Relaxed structures from a DFT study of H on O's site in a stack of orthorhombic Hf0.5Zr0.5O2 between TiN(111) electrodes with 5.6 more O per nm²

They can include metastable forms and reference structures, such as a clean host or a free molecule. Learned potentials proposed many of the starting structures, and made any amorphous part.

A periodic cell (HHf36N60O161Ti80Zr36, net moment 0.9 μB), relaxed in HSE06:
374
Lattice="15.1531 0 0 0 10.5307 0 -0.4786 1.3889 25.1728" pbc="T T T"
Ti 10.682 2.445 0.03
Ti 9.216 5.052 0.046
Ti 10.781 7.754 0.028
Ti 12.262 10.416 0.026
Ti 7.688 2.403 0.08
Ti 1.722 2.493 0.088
Ti 3.229 5.052 0.077
Ti 12.317 5.174 0.071
Ti 7.707 7.687 0.056
Ti 1.701 7.773 0.089
Ti 3.203 10.31 0.064
Ti 9.241 10.334 0.071
N 1.681 0.724 1.131
N 10.755 0.737 1.145
N 4.719 0.753 1.133
N 13.774 0.836 1.092
N 0.197 3.432 1.102
N 6.2 3.4 1.127
N 12.254 3.429 1.053
N 1.679 5.994 1.121
N 4.717 6.034 1.147
N 10.775 5.978 1.097
N 0.141 8.683 1.087
N 6.21 8.668 1.125
N 12.294 8.684 1.095
N 7.753 0.714 1.172
N 9.192 3.325 1.182
N 3.193 3.378 1.206
N 7.761 5.983 1.156
N 13.784 6.064 1.181
N 3.17 8.641 1.199
N 9.227 8.596 1.155
Ti 0.163 1.648 2.298
Ti 6.266 1.595 2.338
Ti 9.255 1.621 2.306
Ti 3.186 1.664 2.281
Ti 12.277 1.701 2.265
Ti 1.706 4.308 2.323
Ti 7.682 4.305 2.319
Ti 10.734 4.281 2.272
Ti 13.83 4.294 2.255
Ti 0.149 6.909 2.308
Ti 6.274 6.869 2.325
Ti 9.262 6.888 2.294
Ti 3.226 6.951 2.298
Ti 12.283 6.966 2.282
Ti 4.679 9.448 2.349
Ti 1.72 9.575 2.338
Ti 7.696 9.575 2.332
Ti 10.753 9.562 2.274
Ti 13.807 9.571 2.253
Ti 4.702 4.189 2.373
N 1.677 2.531 3.536
N 10.766 2.505 3.538
N 13.791 2.545 3.513
N 0.165 5.162 3.533
N 12.279 5.164 3.52
N 1.668 7.793 3.532
N 10.772 7.773 3.533
N 13.794 7.81 3.523
N 0.161 10.426 3.527
N 12.289 10.437 3.515
N 4.713 2.506 3.573
N 7.726 2.49 3.57
N 3.197 5.149 3.559
N 6.204 5.12 3.574
N 9.22 5.131 3.56
N 4.715 7.774 3.58
N 7.731 7.756 3.564
N 3.196 10.412 3.558
N 6.205 10.383 3.571
N 9.227 10.391 3.562
Ti 10.758 0.735 4.794
Ti 1.635 0.771 4.801
Ti 4.681 0.762 4.77
Ti 13.803 0.763 4.772
Ti 0.135 3.403 4.779
Ti 3.191 3.364 4.845
Ti 9.284 3.378 4.784
Ti 12.298 3.394 4.774
Ti 1.643 6.033 4.803
Ti 4.682 6.023 4.767
Ti 7.702 5.966 4.848
Ti 10.755 5.996 4.785
Ti 13.807 6.026 4.784
Ti 3.183 8.628 4.846
Ti 6.241 8.619 4.848
Ti 9.276 8.629 4.777
Ti 0.124 8.677 4.785
Ti 12.302 8.661 4.78
Ti 7.705 0.7 4.856
Ti 6.248 3.352 4.853
N 3.175 1.661 5.926
N 12.267 1.685 5.932
N 1.673 4.315 5.947
N 10.77 4.299 5.901
N 13.781 4.302 5.944
N 3.185 6.926 5.932
N 12.27 6.948 5.931
N 10.767 9.57 5.9
N 13.775 9.572 5.947
N 6.186 1.578 6.014
N 9.252 1.624 5.967
N 0.157 1.675 5.95
N 7.766 4.219 6.013
N 4.704 4.266 5.984
N 6.189 6.838 6.011
N 0.164 6.945 5.951
N 9.251 6.88 5.96
N 4.7 9.535 5.978
N 7.768 9.487 6.003
N 1.672 9.583 5.952
Ti 1.711 2.567 7.013
Ti 10.757 2.592 7.013
Ti 13.797 2.557 7.031
Ti 0.151 5.189 7.046
Ti 3.188 5.22 7.025
Ti 12.226 5.192 6.981
Ti 1.712 7.83 7.016
Ti 13.803 7.822 7.04
Ti 10.754 7.858 6.996
Ti 0.147 10.453 7.047
Ti 3.196 10.49 7.027
Ti 12.235 10.462 7
Ti 7.731 2.444 7.077
Ti 4.676 2.493 7.114
Ti 6.203 5.05 7.122
Ti 9.275 5.131 7.095
Ti 7.734 7.724 7.068
Ti 4.691 7.766 7.109
Ti 6.205 10.315 7.116
Ti 9.272 10.397 7.095
O 10.761 6.104 8.244
O 10.757 0.841 8.273
O 1.62 0.861 8.313
O 3.183 3.482 8.278
O 12.328 3.502 8.281
O 1.635 6.118 8.314
O 3.182 8.747 8.277
O 12.311 8.749 8.298
O 9.34 8.522 8.446
O 4.566 0.616 8.527
O 7.566 0.562 8.493
O 13.972 0.749 8.523
O 6.373 3.182 8.504
O 9.356 3.242 8.499
O -0.043 3.38 8.521
O 7.556 5.814 8.499
O 4.57 5.877 8.526
O 13.994 6.013 8.519
O 6.365 8.452 8.492
O -0.04 8.65 8.521
Hf 0.476 1.744 9.791
Hf 13.467 4.362 9.774
Hf 0.495 7.014 9.786
Hf 13.452 9.638 9.796
Hf 5.871 1.521 9.9
Hf 8.062 4.145 9.882
Hf 5.876 6.784 9.895
Hf 8.056 9.417 9.857
Hf 3.319 4.546 10.037
Hf 10.657 7.158 10.001
Hf 3.321 9.804 10.041
Hf 10.605 1.857 10.052
O 12.099 5.744 10.64
O 1.846 3.148 10.661
O 1.864 8.41 10.668
O 12.055 10.989 10.693
O 4.623 3.115 10.805
O 12.024 3.185 10.825
O 9.317 5.727 10.768
O 4.636 8.376 10.808
O 12.057 8.445 10.838
O 9.275 10.993 10.825
O 1.915 0.6 10.866
O 7.266 2.508 10.906
O 6.66 5.135 10.886
O 1.927 5.869 10.869
O 7.298 7.762 10.869
O 6.635 10.381 10.862
O 14.512 3.15 11.137
O 14.593 5.783 11.12
O 14.541 8.424 11.133
O 9.526 8.533 11.121
O 14.571 11.047 11.128
O 9.499 3.27 11.237
O 4.436 0.661 11.27
O 4.448 5.92 11.262
Zr 3.08 2.115 12.111
Zr 10.857 4.731 12.072
Zr 3.105 7.38 12.125
Zr 13.028 1.886 12.163
Zr 0.915 4.545 12.176
Zr 13.088 7.163 12.152
Zr 0.919 9.808 12.18
Zr 10.795 9.936 12.17
Zr 8.519 6.992 12.401
Zr 8.474 1.717 12.462
Zr 5.462 4.356 12.452
Zr 5.442 9.63 12.459
O 6.903 3.116 13.437
O 11.859 3.219 13.39
O 7.06 5.733 13.393
O 12.297 5.695 13.399
O 2.105 5.851 13.438
O 6.901 8.367 13.368
O 11.971 8.488 13.371
O 6.997 11.01 13.387
O 12.263 10.965 13.449
O 2.097 11.118 13.445
O 1.658 3.075 13.454
O 1.672 8.341 13.456
O 4.338 2.704 13.685
O 9.6 5.405 13.663
O 4.354 7.972 13.711
O 9.516 8.171 13.736
O 9.549 10.676 13.724
O 14.184 2.442 13.885
O -0.237 5.087 13.876
O 14.223 7.713 13.899
O -0.239 10.364 13.875
O 9.284 2.72 14.043
O 4.705 5.287 14.095
O 4.669 10.538 14.123
Hf 10.905 1.632 14.635
Hf 10.938 6.914 14.575
Hf 0.705 1.579 14.717
Hf 5.852 1.634 14.72
Hf 13.244 4.206 14.672
Hf 3.031 4.267 14.67
Hf 8.087 4.292 14.714
Hf 0.721 6.837 14.716
Hf 5.928 6.92 14.738
Hf 8.076 9.421 14.723
Hf 3.009 9.52 14.708
Hf 13.26 9.489 14.691
H 8.053 7.355 15.102
O 11.859 2.998 15.916
O 12.201 5.63 15.876
O 11.852 8.263 15.897
O 12.182 10.882 15.942
O 7.162 10.965 15.944
O 1.747 2.967 15.97
O 6.789 3.034 15.977
O 2.068 5.596 15.978
O 7.054 5.601 16.012
O 1.729 8.225 15.977
O 6.544 8.464 16.045
O 2.045 10.878 15.986
O 9.825 6.359 16.314
O 9.828 1.121 16.406
O 4.099 3.734 16.415
O 14.24 3.69 16.441
O 9.137 9.036 16.443
O 14.827 1.049 16.46
O 4.767 1.175 16.503
O 9.144 3.773 16.461
O -0.309 6.318 16.455
O 4.756 6.435 16.505
O 14.246 8.97 16.451
O 4.01 9.058 16.507
Zr 8.139 7.264 17.122
Zr 8.178 1.993 17.227
Zr 13.187 1.964 17.228
Zr 10.817 4.643 17.172
Zr 13.197 7.242 17.196
Zr 10.802 9.895 17.231
Zr 3.098 1.997 17.293
Zr 0.71 4.599 17.271
Zr 5.705 4.615 17.293
Zr 3.122 7.266 17.291
Zr 0.708 9.868 17.305
Zr 5.721 9.946 17.259
O 12.167 5.907 18.432
O 11.821 3.265 18.466
O 7.128 5.936 18.508
O 11.842 8.532 18.454
O 7.118 11.195 18.514
O 12.162 11.168 18.531
O 1.742 3.298 18.577
O 6.791 3.301 18.565
O 2.061 5.921 18.574
O 1.74 8.566 18.601
O 6.767 8.566 18.567
O 2.053 11.204 18.58
O 14.234 2.576 18.943
O 9.786 5.22 18.898
O 9.191 7.87 18.904
O 14.231 7.875 18.937
O 4.132 2.64 19.021
O 9.17 2.585 18.98
O -0.335 5.232 18.978
O 4.698 5.249 19.006
O 4.122 7.884 19.05
O -0.324 10.49 19.033
O 4.702 10.527 19.026
O 9.777 10.491 18.963
Hf 13.135 4.318 19.718
Hf 10.835 6.952 19.714
Hf 0.684 1.705 19.824
Hf 5.803 1.709 19.777
Hf 10.818 1.708 19.77
Hf 8.184 4.343 19.785
Hf 0.677 6.96 19.783
Hf 5.815 6.967 19.757
Hf 3.11 9.592 19.844
Hf 8.146 9.558 19.775
Hf 13.149 9.555 19.766
Hf 3.064 4.342 19.853
O 11.829 3.022 21.043
O 12.144 5.649 20.958
O 11.792 8.301 21.011
O 7.081 5.628 21.072
O 7.094 10.902 21.076
O 12.183 10.974 21.144
O 1.703 3.021 21.168
O 6.764 3.03 21.174
O 2.051 5.68 21.189
O 1.677 8.298 21.203
O 6.789 8.266 21.18
O 2.101 10.92 21.18
O 9.681 6.294 21.323
O 14.199 3.666 21.364
O 4.724 6.335 21.422
O -0.378 6.377 21.42
O 14.147 8.996 21.437
O 4.74 11.619 21.448
O 9.723 11.571 21.42
O 9.211 3.666 21.454
O 9.191 8.92 21.461
O -0.321 11.582 21.534
O 4.111 3.692 21.557
O 4.118 8.935 21.569
Zr 8.179 1.973 22.237
Zr 10.795 9.859 22.217
Zr 3.14 1.985 22.259
Zr 13.254 2.094 22.329
Zr 10.821 4.723 22.308
Zr 3.148 7.186 22.291
Zr 8.179 7.161 22.268
Zr 0.582 9.835 22.272
Zr 5.683 4.736 22.402
Zr 0.426 4.754 22.388
Zr 5.681 9.991 22.412
Zr 13.215 7.289 22.512
O 11.677 6.318 23.349
O 14.048 5.531 23.622
O 11.912 8.872 23.64
O 11.867 3.221 23.726
O 7.013 5.871 23.729
O -0.267 3.072 23.846
O -0.213 8.412 23.817
O 7.136 11.042 23.773
O 5.748 3.217 23.89
O 9.596 5.254 23.852
O 4.231 5.706 23.85
O 5.738 8.492 23.905
O 1.245 10.871 23.942
O 4.236 10.947 23.861
O 13.344 11.23 23.897
O 8.662 2.813 24.015
O 2.754 2.934 24.015
O 1.448 5.642 23.952
O 8.724 8.149 23.985
O 2.746 8.227 24.007
O 10.229 10.874 23.985
Ti 13.387 3.996 25.076
Ti -0.369 6.637 25.109
Ti 5.717 6.642 25.139
Ti 13.315 9.121 25.081
Ti -0.313 11.867 25.137
Ti 5.738 11.892 25.134
Ti 4.199 3.99 25.163
Ti 4.18 9.256 25.167

A periodic cell (HHf36N60O161Ti80Zr36, net moment 0.1 μB), relaxed in HSE06:
374
Lattice="15.1531 0 0 0 10.5307 0 -0.4786 1.3889 25.1728" pbc="T T T"
Ti 10.666 2.47 0.025
Ti 4.664 2.61 -0.001
Ti 10.761 7.779 0.036
Ti 4.642 7.881 -0.002
Ti 12.253 10.438 0.021
Ti 7.677 2.428 0.081
Ti 1.719 2.508 0.084
Ti 3.218 5.076 0.084
Ti 9.211 5.074 0.06
Ti 12.314 5.195 0.068
Ti 7.7 7.709 0.06
Ti 1.697 7.79 0.091
Ti 3.191 10.327 0.064
Ti 9.229 10.353 0.08
N 12.246 3.449 1.049
N 1.672 0.742 1.13
N 4.707 0.769 1.134
N 10.743 0.759 1.144
N 13.762 0.853 1.087
N 6.187 3.419 1.13
N 0.19 3.45 1.1
N 1.664 6.012 1.121
N 10.77 6.002 1.097
N 0.133 8.701 1.089
N 6.199 8.686 1.125
N 12.282 8.704 1.097
N 7.743 0.735 1.175
N 9.181 3.349 1.183
N 3.183 3.397 1.207
N 7.748 6.004 1.159
N 4.708 6.055 1.15
N 13.777 6.086 1.183
N 9.214 8.618 1.159
N 3.16 8.659 1.204
Ti 6.254 1.616 2.336
Ti 0.151 1.671 2.287
Ti 3.174 1.682 2.28
Ti 9.241 1.651 2.305
Ti 12.268 1.725 2.26
Ti 1.694 4.324 2.322
Ti 7.672 4.324 2.32
Ti 10.723 4.303 2.271
Ti 13.82 4.314 2.254
Ti 0.145 6.931 2.313
Ti 6.258 6.893 2.326
Ti 9.255 6.912 2.294
Ti 3.216 6.965 2.297
Ti 12.276 6.982 2.281
Ti 4.668 9.472 2.346
Ti 1.706 9.59 2.336
Ti 7.693 9.593 2.332
Ti 10.744 9.579 2.271
Ti 13.797 9.595 2.254
Ti 4.691 4.211 2.372
N 10.756 2.53 3.535
N 1.665 2.552 3.534
N 13.781 2.565 3.51
N 0.155 5.181 3.533
N 12.27 5.187 3.518
N 1.657 7.814 3.534
N 10.762 7.798 3.531
N 13.784 7.832 3.524
N 0.15 10.448 3.525
N 12.28 10.463 3.512
N 4.702 2.528 3.571
N 7.716 2.514 3.57
N 6.193 5.143 3.574
N 3.184 5.171 3.558
N 9.211 5.157 3.559
N 4.702 7.797 3.579
N 7.719 7.78 3.564
N 3.184 10.435 3.556
N 6.194 10.407 3.569
N 9.217 10.419 3.558
Ti 1.622 0.793 4.796
Ti 4.67 0.786 4.774
Ti 10.75 0.761 4.784
Ti 13.794 0.785 4.77
Ti 0.124 3.425 4.778
Ti 3.179 3.389 4.839
Ti 6.24 3.376 4.849
Ti 9.271 3.409 4.787
Ti 12.287 3.418 4.77
Ti 4.673 6.047 4.766
Ti 7.691 5.991 4.846
Ti 10.746 6.026 4.777
Ti 13.798 6.048 4.787
Ti 1.63 6.056 4.803
Ti 6.227 8.644 4.846
Ti 0.111 8.7 4.785
Ti 3.169 8.654 4.841
Ti 9.257 8.659 4.783
Ti 12.291 8.69 4.776
Ti 7.69 0.724 4.856
N 0.144 1.697 5.948
N 3.163 1.685 5.921
N 12.259 1.71 5.93
N 1.662 4.336 5.943
N 10.763 4.332 5.892
N 13.773 4.325 5.943
N 3.174 6.952 5.927
N 12.264 6.975 5.924
N 1.662 9.605 5.95
N 10.757 9.6 5.885
N 13.766 9.597 5.949
N 6.177 1.608 6.017
N 9.242 1.649 5.964
N 4.688 4.288 5.978
N 7.754 4.256 6.015
N 6.181 6.867 6.005
N 9.245 6.906 5.96
N 0.154 6.965 5.954
N 7.755 9.524 6.003
N 4.688 9.561 5.972
Ti 1.698 2.59 7.007
Ti 10.75 2.624 7.003
Ti 13.791 2.587 7.035
Ti 3.169 5.246 7.019
Ti 12.22 5.216 6.973
Ti 1.703 7.85 7.015
Ti 13.795 7.848 7.037
Ti 10.755 7.897 6.984
Ti 0.142 10.479 7.041
Ti 3.183 10.517 7.024
Ti 12.22 10.487 6.996
Ti 4.661 2.517 7.109
Ti 7.719 2.486 7.069
Ti 6.179 5.084 7.104
Ti 0.143 5.204 7.053
Ti 9.276 5.157 7.087
Ti 4.679 7.798 7.097
Ti 7.719 7.767 7.054
Ti 6.189 10.343 7.109
Ti 9.276 10.423 7.085
O 10.789 6.16 8.22
O 1.616 0.884 8.313
O 10.748 0.871 8.253
O 3.172 3.498 8.271
O 12.308 3.531 8.301
O 1.631 6.135 8.32
O 3.169 8.77 8.272
O 12.289 8.767 8.315
O 9.342 8.541 8.449
O 4.551 0.636 8.538
O 7.519 0.617 8.521
O 13.979 0.77 8.527
O 6.377 3.229 8.534
O 9.352 3.271 8.511
O -0.053 3.402 8.525
O 4.543 5.897 8.522
O 7.457 5.857 8.525
O 13.993 6.041 8.547
O 6.348 8.499 8.492
O -0.058 8.673 8.544
Hf 0.467 1.764 9.778
Hf 13.419 4.414 9.808
Hf 0.483 7.018 9.786
Hf 8.058 9.462 9.842
Hf 13.467 9.65 9.776
Hf 5.885 1.532 9.884
Hf 8.035 4.178 9.86
Hf 5.879 6.803 9.854
Hf 10.614 1.926 10.002
Hf 3.307 4.555 10.023
Hf 10.641 7.179 9.964
Hf 3.322 9.815 10.031
O 9.319 5.752 10.513
O 12.078 11.045 10.636
O 1.842 3.152 10.664
O 12.074 5.811 10.691
O 1.866 8.414 10.667
O 4.612 3.117 10.782
O 11.999 3.22 10.846
O 4.632 8.382 10.787
O 9.304 11.036 10.756
O 1.919 0.602 10.865
O 1.92 5.869 10.874
O 7.225 7.869 10.873
O 12.059 8.476 10.874
O 7.176 2.617 10.97
O 6.806 5.301 11.042
O 6.731 10.487 10.956
O 14.494 3.172 11.13
O 14.538 8.425 11.149
O 9.491 8.587 11.114
O 14.582 11.052 11.129
O 9.455 3.248 11.226
O 14.587 5.803 11.156
O 4.474 5.893 11.225
O 4.46 0.64 11.26
Zr 13.033 1.898 12.142
Zr 3.084 2.094 12.094
Zr 3.114 7.36 12.1
Zr 10.848 9.965 12.057
Zr 0.914 4.534 12.183
Zr 10.743 4.688 12.163
Zr 8.38 6.838 12.248
Zr 13.102 7.175 12.176
Zr 0.918 9.802 12.177
Zr 8.426 1.66 12.394
Zr 5.497 4.294 12.423
O 10.44 6.736 12.419
Zr 5.485 9.592 12.446
O 1.663 3.047 13.443
O 11.841 3.163 13.397
O 12.387 5.661 13.389
O 2.132 5.83 13.438
O 1.681 8.314 13.445
O 6.963 8.348 13.444
O 11.881 8.471 13.419
O 12.299 10.939 13.405
O 2.112 11.094 13.442
O 6.869 3.096 13.486
O 7.157 5.722 13.541
O 7.033 11 13.471
O 4.328 2.643 13.685
O 4.384 7.914 13.676
O 9.611 10.415 13.668
O 14.2 2.427 13.865
O -0.195 5.056 13.911
O 14.228 7.699 13.871
O -0.229 10.335 13.88
O 9.2 2.504 14.065
O 9.866 5.068 14.133
O 4.734 5.222 14.058
O 4.702 10.491 14.097
H 9.148 7.75 14.152
Hf 10.916 1.572 14.601
Hf 10.932 6.803 14.595
Hf 0.712 1.546 14.71
Hf 3.045 4.222 14.654
Hf 13.244 4.173 14.655
Hf 0.741 6.81 14.714
Hf 5.878 6.853 14.749
Hf 3.032 9.488 14.672
Hf 13.242 9.458 14.684
Hf 5.827 1.622 14.755
Hf 8.134 4.204 14.773
Hf 8.072 9.524 14.751
O 11.864 2.944 15.897
O 12.216 5.607 15.875
O 11.881 8.216 15.91
O 12.186 10.844 15.921
O 1.773 2.929 15.961
O 6.82 2.95 16.038
O 2.092 5.558 15.974
O 7.136 5.587 16.036
O 1.784 8.187 15.973
O 6.828 8.233 16.007
O 2.07 10.822 15.982
O 7.113 10.855 15.997
O 9.804 1.04 16.358
O 4.154 3.683 16.384
O 14.243 3.668 16.435
O 9.843 6.383 16.412
O 14.273 8.94 16.429
O 4.143 8.951 16.402
O 9.197 8.972 16.4
O -0.309 1.026 16.456
O 4.763 1.1 16.514
O 9.155 3.696 16.541
O -0.284 6.3 16.452
O 4.777 6.365 16.485
Zr 13.197 1.936 17.216
Zr 10.828 4.609 17.161
Zr 13.215 7.215 17.195
Zr 10.821 9.843 17.212
Zr 8.221 1.934 17.288
Zr 3.117 1.964 17.291
Zr 0.717 4.568 17.264
Zr 5.749 4.576 17.301
Zr 3.136 7.212 17.285
Zr 8.222 7.198 17.285
Zr 0.718 9.838 17.301
Zr 5.731 9.847 17.291
O 12.19 5.866 18.428
O 11.825 3.232 18.454
O 11.852 8.493 18.465
O 12.179 11.134 18.518
O 7.123 11.167 18.548
O 1.759 3.276 18.569
O 6.813 3.286 18.605
O 2.076 5.899 18.567
O 7.131 5.914 18.561
O 1.777 8.539 18.587
O 6.804 8.547 18.585
O 2.067 11.181 18.579
O 14.246 2.551 18.928
O 9.78 5.207 18.882
O 14.253 7.86 18.927
O 9.773 10.467 18.926
O 4.153 2.616 19.007
O 9.187 2.551 19.019
O -0.321 5.208 18.968
O 4.702 5.226 18.986
O 4.167 7.877 19
O 9.208 7.856 18.971
O -0.309 10.464 19.025
O 4.712 10.491 18.995
Hf 13.146 4.285 19.707
Hf 10.884 6.907 19.736
Hf 0.694 1.683 19.819
Hf 5.812 1.691 19.791
Hf 10.849 1.667 19.777
Hf 8.212 4.315 19.828
Hf 0.687 6.933 19.782
Hf 5.812 6.943 19.796
Hf 13.161 9.531 19.767
Hf 8.167 9.56 19.824
Hf 3.078 4.314 19.852
Hf 3.121 9.569 19.852
O 12.135 5.602 20.943
O 11.854 2.984 21.035
O 11.812 8.272 21.023
O 7.078 5.588 21.104
O 7.084 10.868 21.101
O 12.184 10.943 21.133
O 1.721 2.988 21.155
O 6.78 2.985 21.2
O 2.046 5.651 21.176
O 6.806 8.224 21.198
O 1.684 8.272 21.195
O 2.103 10.89 21.177
O 14.22 3.651 21.347
O 9.677 6.254 21.301
O 4.697 6.297 21.41
O -0.38 6.366 21.41
O 14.162 8.986 21.433
O 9.71 11.519 21.39
O 4.717 11.576 21.422
O 9.236 3.628 21.474
O 4.125 3.659 21.549
O 9.208 8.893 21.487
O -0.317 11.566 21.527
O 4.131 8.891 21.556
Zr 10.806 9.84 22.23
Zr 8.194 1.938 22.258
Zr 3.14 1.963 22.267
Zr 13.276 2.092 22.338
Zr 10.831 4.71 22.328
Zr 3.129 7.145 22.314
Zr 8.201 7.12 22.293
Zr 0.593 9.822 22.276
Zr 0.426 4.748 22.391
Zr 5.675 4.719 22.427
Zr 5.666 9.973 22.431
Zr 13.246 7.297 22.548
O 11.691 6.31 23.342
O 14.064 5.531 23.62
O 11.859 3.229 23.72
O 6.997 5.868 23.747
O 11.902 8.861 23.662
O -0.282 3.069 23.833
O 9.568 5.294 23.827
O 4.222 5.713 23.846
O -0.227 8.411 23.817
O 4.226 10.957 23.85
O 7.134 11.049 23.78
O 5.731 3.213 23.901
O 1.467 5.67 23.924
O 5.723 8.493 23.916
O 1.239 10.883 23.934
O 13.335 11.227 23.895
O 8.654 2.83 24.017
O 2.745 2.947 24.006
O 2.733 8.247 23.997
O 8.71 8.161 23.991
O 10.218 10.892 23.973
Ti 13.378 4.012 25.077
Ti -0.385 6.645 25.122
Ti 5.703 6.656 25.147
Ti 13.304 9.147 25.093
Ti -0.32 11.879 25.141
Ti 5.731 11.907 25.14
